Relaxed surfaces of Ba3Nb5O15 (P4/mbm)

Miller indices refer to the conventional cell with roughly a = 12.8 Å, c = 4.0 Å. A slab's termination, or an adsorbate's site, needn't be the most stable one. Unless it was free, the lattice is the bulk crystal's, which may come from another functional.

A (110) slab (12 Ba, 20 Nb and 60 O atoms), relaxed in r2SCAN with the first 49 atoms held:
92
Lattice="3.9867 0 0 0 17.879 0 0 0 33.5529" pbc="T T F"
Nb 1.993 11.535 12.123
Nb 1.993 15.283 12.123
Ba 0 4.47 12.359
O 1.993 9.577 12.772
O 1.993 17.241 12.772
O 0 1.168 13.469
Nb 1.993 1.215 13.503
Nb 1.993 7.724 13.503
O 0 7.771 13.469
O 1.993 3.133 13.915
O 1.993 5.806 13.915
O 1.993 11.947 14.041
O 1.993 14.872 14.041
O 1.993 0.543 15.377
O 0 4.47 15.377
Nb 1.993 4.47 15.377
O 1.993 8.397 15.377
Ba 0 10.392 15.377
O 0 13.409 15.377
Nb 1.993 13.409 15.377
Ba 0 16.427 15.377
O 1.993 11.947 16.713
O 1.993 14.872 16.713
O 1.993 3.133 16.84
O 1.993 5.806 16.84
O 0 1.168 17.285
Nb 1.993 1.215 17.251
Nb 1.993 7.724 17.251
O 0 7.771 17.285
O 1.993 9.577 17.982
O 1.993 17.241 17.982
Ba 0 4.47 18.395
Nb 1.993 11.535 18.631
Nb 1.993 15.283 18.631
O 0 11.502 18.678
O 0 15.317 18.678
O 1.993 1.865 19.209
O 1.993 7.075 19.209
O 1.993 13.409 19.304
Ba 0 0 19.847
Ba 0 8.94 19.847
O 1.993 4.47 20.39
O 1.993 10.804 20.485
O 1.993 16.014 20.485
O 0 2.562 21.015
O 0 6.377 21.015
Nb 1.993 2.596 21.062
Nb 1.993 6.344 21.062
Ba 0 13.409 21.299
O 1.993 11.935 7.763
O 1.993 14.884 7.763
O 0 10.039 8.333
O 0 16.779 8.333
Nb 1.993 10.248 8.399
Nb 1.993 16.57 8.399
O 1.993 0.837 8.807
O 1.993 8.103 8.807
Ba 0 13.409 8.915
Nb 1.993 2.501 9.705
O 0 2.584 9.714
O 1.993 4.47 9.749
O 0 6.355 9.714
Nb 1.993 6.438 9.705
O 1.993 10.683 10.241
O 1.993 16.136 10.241
Ba 0 0.003 10.925
Ba 0 8.936 10.925
O 1.993 13.409 11.385
O 1.993 1.944 11.509
O 1.993 6.996 11.509
O 0 11.465 12.074
O 0 15.353 12.074
O 1.993 0.595 21.642
O 1.993 8.344 21.642
O 0 10.247 22.405
O 0 16.572 22.405
Nb 1.993 9.996 22.59
Nb 1.993 16.823 22.59
O 1.993 3.002 22.88
O 1.993 5.938 22.88
O 1.993 12.101 23.142
O 1.993 14.718 23.142
O 1.993 9.289 24.232
O 1.993 17.53 24.232
O 0 4.47 24.278
Ba 0 1.673 24.364
Ba 0 7.267 24.364
Nb 1.993 13.409 24.381
Nb 1.993 4.47 24.576
O 0 13.409 24.856
O 1.993 2.937 25.579
O 1.993 6.002 25.579
